Relaxed structures: amorphous Ta50Zr30Hf20 oxide

A learned potential made each cell by melting and quenching, and DFT then relaxed it at 0 K.

A cell of the glass, with its volume free (Hf6O70Ta16Zr9), relaxed in r2SCAN+rVV10:
101
Lattice="10.7826 0 0 0 10.7826 0 0 0 10.7826" pbc="T T T"
O 0.055 3.605 0.129
Zr 5.351 4.272 0.057
Ta 1.561 1.945 0.16
Ta 8.139 6.97 0.187
O 3.744 5.44 0.421
O 2.96 7.622 0.545
O 2.958 0.855 0.733
O 8.189 10.161 0.805
O 8.86 5.103 0.904
Ta 6.351 9.849 0.923
O 0.19 0.752 1.111
Ta 1.173 8.042 1.143
O 6.165 5.881 1.319
O 6.976 3.289 1.362
O 0.49 6.236 1.519
O 4.663 9.107 1.695
O 4.396 3.466 1.768
O 5.608 0.687 1.921
Zr 4.369 6.893 1.926
O 10.404 8.983 1.863
O 9.567 2.665 1.972
O 1.517 3.009 1.996
Ta 10.769 4.484 2.01
O 8.232 7.184 2.135
Hf 3.586 0.01 2.429
O 2.169 8.909 2.598
Hf 7.569 5.152 2.676
Ta 5.78 2.43 2.788
Ta 10.464 1.244 2.983
O 6.862 9.319 3.002
O 3.365 5.738 3.064
O 9.071 0.142 3.231
Zr 8.953 8.857 3.265
O 1.58 0.423 3.441
Hf 2.989 3.788 3.364
O 9.445 4.605 3.476
O 4.082 1.887 3.593
O 5.835 4.349 3.646
O 1.076 4.696 3.609
O 7.143 2.26 4.074
O 9.918 7.172 4.229
O 5.306 7.321 4.222
O 4.03 9.903 4.218
O 7.504 6.003 4.478
Ta 1.641 9.518 4.525
Ta 5.745 9.226 4.635
O 10.273 2.137 4.652
O 10.635 9.482 4.724
O 2.247 7.676 4.975
O 1.964 2.883 5.077
Zr 10.723 3.981 5.161
O 6.466 0.025 5.328
Zr 5.705 5.5 5.387
O 7.874 8.562 5.367
O 3.659 4.621 5.464
Ta 8.881 6.755 5.649
Hf 7.29 1.739 6.016
O 1.134 5.295 6.225
Ta 2.68 6.376 6.228
O 2.17 10.055 6.285
O 9.32 5.026 6.395
O 8.906 0.443 6.451
O 6.546 3.807 6.52
O 4.928 9.084 6.582
Ta 2.628 3.343 6.79
O 4.574 6.558 6.79
O 7.122 6.232 6.912
O 9.684 7.798 7.07
Ta 8.692 9.406 7.119
O 8.661 2.751 7.23
O 3.835 2.121 7.355
O 0.752 2.942 7.392
Ta 3.379 9.248 7.567
O 6.358 1.226 7.727
O 2.274 7.603 7.67
Ta 7.838 4.491 7.884
Zr 10.032 1.429 8.046
O 2.762 4.946 7.983
O 7.242 9.008 8.127
Zr 6.043 7.305 8.41
O 9.862 10.132 8.479
O 3.431 10.714 8.699
Ta 4.934 1.139 8.868
O 9.492 4.205 9.011
O 4.284 8.172 9.03
Zr 0.745 4.485 9.075
O 5.166 5.678 9.235
O 7.739 6.161 9.238
O 0.742 1.049 9.466
O 7.105 3.684 9.49
Hf 3.205 6.485 9.567
O 9.031 1.447 9.821
O 2.225 3.257 9.784
O 1.201 6.21 9.763
O 4.759 2.564 9.973
O 5.761 10.735 10.154
O 9.426 8.079 10.406
O 1.025 9.164 10.46
Zr 10.046 10.191 10.592
O 6.577 8.105 10.701
Hf 8.699 3.173 10.772

A cell of the glass, with its volume free (Hf6O72Ta16Zr10), relaxed in r2SCAN+rVV10:
104
Lattice="10.9156 0 0 0 10.9156 0 0 0 10.9156" pbc="T T T"
O 7.82 6.478 0.068
O 3.165 9.75 0.119
O 9.001 8.765 0.198
O 6.664 3.019 0.523
Ta 9.629 6.844 0.644
Ta 1.993 5.133 0.711
O 0.149 5.279 0.674
Zr 5.868 5.997 0.813
O 4.211 4.597 1.178
Zr 10.312 10.03 1.247
O 3.879 1.286 1.293
O 2.094 3.242 1.298
O 6.406 8.229 1.254
O 9.371 0.852 1.394
O 4.175 7.197 1.372
O 6.571 0.161 1.535
O 1.127 0.356 1.524
O 10.69 8.011 1.842
Ta 2.952 10.675 1.807
Zr 7.673 1.889 1.863
Zr 0.202 2.404 1.855
Ta 4.019 3.022 2.162
O 9.236 3.337 2.192
O 9.07 6.072 2.243
O 2.216 6.084 2.463
O 6.434 5.451 2.569
O 4.318 9.456 2.58
Ta 6.335 9.601 2.586
O 2.038 8.817 2.814
O 5.706 2.437 3.008
Ta 3.526 7.587 3.149
O 8.125 9.422 3.124
O 0.602 4.076 3.16
O 10.566 10.106 3.397
Ta 9.693 4.792 3.47
O 2.771 0.442 3.607
O 3.157 3.445 3.712
O 7.907 1.356 3.811
O 0.243 1.744 3.841
Zr 0.255 8.059 3.951
O 5.491 7.954 4.122
O 4.081 5.844 4.165
Ta 1.109 0.138 4.425
Hf 2.02 5.059 4.36
Hf 6.101 5.894 4.442
O 0.044 6.061 4.381
O 6.043 10.562 4.401
O 8.243 5.612 4.502
O 2.224 7.242 4.814
Zr 8.549 10.505 4.817
Ta 6.244 1.951 4.895
O 9.471 3.518 4.949
O 6.508 3.813 5.249
O 9.5 8.49 5.193
O 1.069 9.361 5.386
O 10.175 0.437 5.727
O 4.583 1.695 5.661
O 3.554 9.816 5.697
O 1.741 1.209 5.912
Ta 5.377 9.276 5.9
Zr 10.844 2.388 6.021
O 1.532 3.983 6.122
O 7.409 1.143 6.228
Hf 8.237 4.597 6.295
O 6.881 6.359 6.308
O 7.327 9.371 6.264
Zr 2.373 8.346 6.728
O 4.702 7.735 6.79
Hf 3.414 0.768 7.013
Zr 8.81 8.148 7.041
O 9.549 6.098 7.052
O 9.479 3.268 7.299
O 1.874 6.298 7.415
O 5.24 10.605 7.35
O 4.211 4.989 7.452
O 0.128 8.295 7.643
O 1.943 10.293 7.749
O 7.031 4.459 7.904
O 2.963 2.425 8.04
Ta 2.588 4.255 7.95
O 9.084 10.011 8.033
O 0.01 1.362 8.132
Zr 5.802 6.175 8.078
Hf 7.109 0.457 8.19
Ta 0.134 6.252 8.179
Ta 0.089 10.366 8.357
O 7.448 7.563 8.49
O 0.427 4.39 8.591
O 5.938 2.023 8.696
O 3.03 8.267 8.661
Ta 9.993 2.886 9.23
O 8.376 1.736 9.261
Ta 6.919 3.374 9.586
O 6.621 10.215 9.677
O 2.639 4.659 9.811
O 10.372 6.885 9.756
O 8.753 4.126 9.902
O 5.788 4.951 9.903
O 5.283 7.41 9.911
O 0.168 10.162 10.147
Hf 7.189 8.486 10.269
Ta 3.482 8.036 10.393
O 0.031 2.43 10.733
O 2.052 6.945 10.805

A cell of the glass, with its volume free (Hf6O72Ta16Zr10), relaxed in r2SCAN+rVV10:
104
Lattice="11.1132 0 0 0 11.1132 0 0 0 11.1132" pbc="T T T"
O 6.789 4.329 0.134
Hf 0.559 6.53 0.145
Zr 1.308 1.873 0.263
Ta 3.568 7.951 0.337
O 7.126 7.166 0.412
O 9.586 6.183 0.459
Zr 4.592 0.306 0.559
O 8.459 9.829 0.618
O 0.185 10.984 0.602
O 8.363 1.77 1.193
O 1.837 7.809 1.309
O 1.801 3.56 1.392
Zr 6.508 2.8 1.467
O 4.273 6.706 1.532
O 4.237 9.512 1.461
Zr 6.129 6.335 2.017
O 9.093 7.96 2.047
O 4.824 1.752 2.099
O 0.429 5.89 2.1
O 2.268 0.762 2.159
O 0.008 1.98 2.21
O 9.832 4.125 2.344
O 5.585 4.357 2.438
Ta 9.456 6.068 2.504
Ta 8.064 9.603 2.65
Hf 0.456 11.014 2.733
O 9.444 0.008 2.764
O 6.535 8.283 2.76
O 6.558 10.765 2.771
Ta 0.652 3.909 2.855
O 0.522 9.11 3.029
O 7.777 5.615 3.086
Zr 9.224 2.102 3.274
O 7.337 2.759 3.376
Zr 1.498 7.456 3.382
Hf 3.448 1.721 3.535
Hf 4.948 9.611 3.461
O 3.377 8.123 3.909
O 1.602 5.211 4.039
O 10.192 6.753 4.147
O 4.005 0.062 4.27
O 1.777 2.791 4.253
O 5.425 6.135 4.284
O 10.583 3.237 4.399
O 8.761 9.107 4.364
Zr 6.203 4.146 4.472
O 0.354 0.562 4.656
O 4.07 3.525 4.702
O 5.524 8.864 5.22
O 9.034 1.777 5.387
O 0.766 8.253 5.367
Ta 4.557 7.299 5.477
Ta 2.543 4.284 5.592
O 7.858 4.446 5.593
Ta 9.757 8.055 5.597
Ta 0.203 2.013 5.801
O 2.874 6.207 5.776
O 6.166 2.676 5.942
O 8.183 7.25 6.343
O 0.74 4 6.441
O 1.953 1.784 6.621
Ta 7.926 2.839 6.595
O 9.625 9.587 6.819
O 5.466 6.587 6.981
O 10.657 6.871 7.013
Ta 1.6 7.736 7.003
O 3.411 8.411 7.037
O 7.521 0.65 7.301
O 10.456 1.203 7.397
O 3.135 4.108 7.486
O 9.386 3.806 7.582
Ta 7.073 7.274 7.848
Zr 10.79 5.057 7.854
Ta 9.201 11.062 7.901
O 4.305 0.215 8.039
O 1.729 6.133 7.998
O 6.294 8.969 7.978
O 1.022 8.989 8.186
Zr 2.932 1.714 8.41
O 7.224 2.884 8.519
Zr 4.439 9.351 8.702
O 4.819 2.604 8.814
O 6.959 5.557 8.756
Hf 6.137 1.028 8.888
Ta 2.619 4.91 9.233
O 8.425 7.802 9.188
O 1.411 0.614 9.297
Ta 6.093 4.096 9.533
O 10.04 10.441 9.513
O 8.137 0.656 9.654
O 2.031 3.189 9.725
O 4.404 4.957 9.808
O 0.388 5.13 9.775
O 4.749 7.793 9.979
Hf 0.87 9.942 9.961
O 5.525 10.535 10.099
O 2.842 9.468 10.25
O 2.466 6.479 10.461
O 10.5 2.022 10.589
O 10.827 8.228 10.685
O 3.206 1.243 10.774
O 5.985 1.758 10.892
Ta 8.748 7.94 11.048
Ta 9.366 0.659 11.109

A cell of the glass, with its volume free (Hf6O70Ta16Zr9), relaxed in r2SCAN+rVV10:
101
Lattice="10.9737 0 0 0 10.9737 0 0 0 10.9737" pbc="T T T"
O 0.803 2.934 0.033
O 1.641 5.778 0.094
O 8.828 3.956 0.178
O 5.237 7.599 0.2
Ta 5.803 5.511 0.339
Ta 9.891 8.533 0.334
O 9.659 6.609 0.404
Ta 6.39 9.108 0.41
Ta 10.807 1.335 0.502
O 1.753 0.656 0.689
O 6.05 3.632 0.68
O 10.847 10.298 0.727
O 4.236 0.91 0.756
O 2.784 8.826 0.83
Ta 2.756 2.357 0.922
O 8.243 9.083 0.984
O 7.178 6.301 1.301
Ta 7.701 2.604 1.407
O 4.326 5.581 1.637
O 0.433 8.126 1.578
O 9.302 1.57 1.654
Ta 1.582 9.857 1.755
O 10.581 4.687 1.904
O 2.191 3.971 2.004
O 5.631 9.726 2.015
O 6.668 1.397 2.333
Hf 8.833 5.707 2.256
O 0.614 1.947 2.607
O 3.88 2.374 2.585
Hf 4.909 0.534 2.659
O 7.818 3.949 2.741
O 2.916 10.796 2.887
O 0.173 10.082 3.248
Ta 0.69 3.862 3.287
Hf 3.878 4.336 3.275
O 9.313 7.383 3.265
O 2.177 8.602 3.562
Zr 0.341 7.682 3.652
O 5.623 3.7 3.994
O 0.935 5.769 4.002
Zr 10.704 0.796 4.164
O 6.918 6.256 4.178
O 9.157 5.111 4.325
O 2.28 3.684 4.541
O 8.771 0.362 4.662
O 10.738 2.934 4.743
O 3.724 5.797 4.711
Ta 2.971 9.956 4.695
O 4.614 10.954 4.692
Ta 7.213 4.361 4.775
O 1.562 0.34 5.145
O 4.07 8.414 5.344
O 8.2 2.834 5.392
Hf 5.345 6.805 5.383
Zr 8.768 6.937 5.385
O 10.553 8.062 5.44
Zr 1.995 5.171 6.021
O 7.033 7.972 6.041
O 5.885 4.94 6.199
Ta 8.31 1.108 6.32
O 6.45 0.942 6.433
O 3.571 1.843 6.459
O 8.255 5.242 6.511
O 10.877 5.787 6.507
O 10.4 0.994 6.556
Zr 9.834 3.95 6.633
Hf 1.599 1.725 6.737
O 2.065 7.215 6.823
O 3.105 10.14 6.775
Ta 4.696 0.424 6.926
O 0.904 3.563 6.98
O 3.289 4.625 7.394
O 4.871 6.939 7.408
O 9.047 7.746 7.45
Ta 3.538 8.309 7.477
O 5.497 9.52 7.534
Ta 0.018 7.5 7.553
O 0.661 9.275 7.597
O 8.436 10.486 7.616
O 8.568 2.502 7.77
Ta 7.359 8.874 7.78
Zr 5.074 4.81 8.111
Hf 10.587 10.792 8.345
O 1.305 0.848 8.413
O 4.472 0.775 8.7
O 6.052 3.086 8.669
O 9.74 4.351 8.834
O 0.196 6.605 9.139
O 3.082 8.124 9.231
Ta 7.986 3.601 9.371
O 7.173 8.319 9.489
O 6.955 5.226 9.564
O 10.01 9.132 9.579
O 9.976 1.042 9.869
O 4.397 5.633 9.894
Zr 5.378 1.654 10.201
O 3.655 2.972 10.442
O 6.128 10.64 10.437
O 7.483 1.982 10.457
Zr 10.844 5.037 10.591
Zr 3.155 6.992 10.962
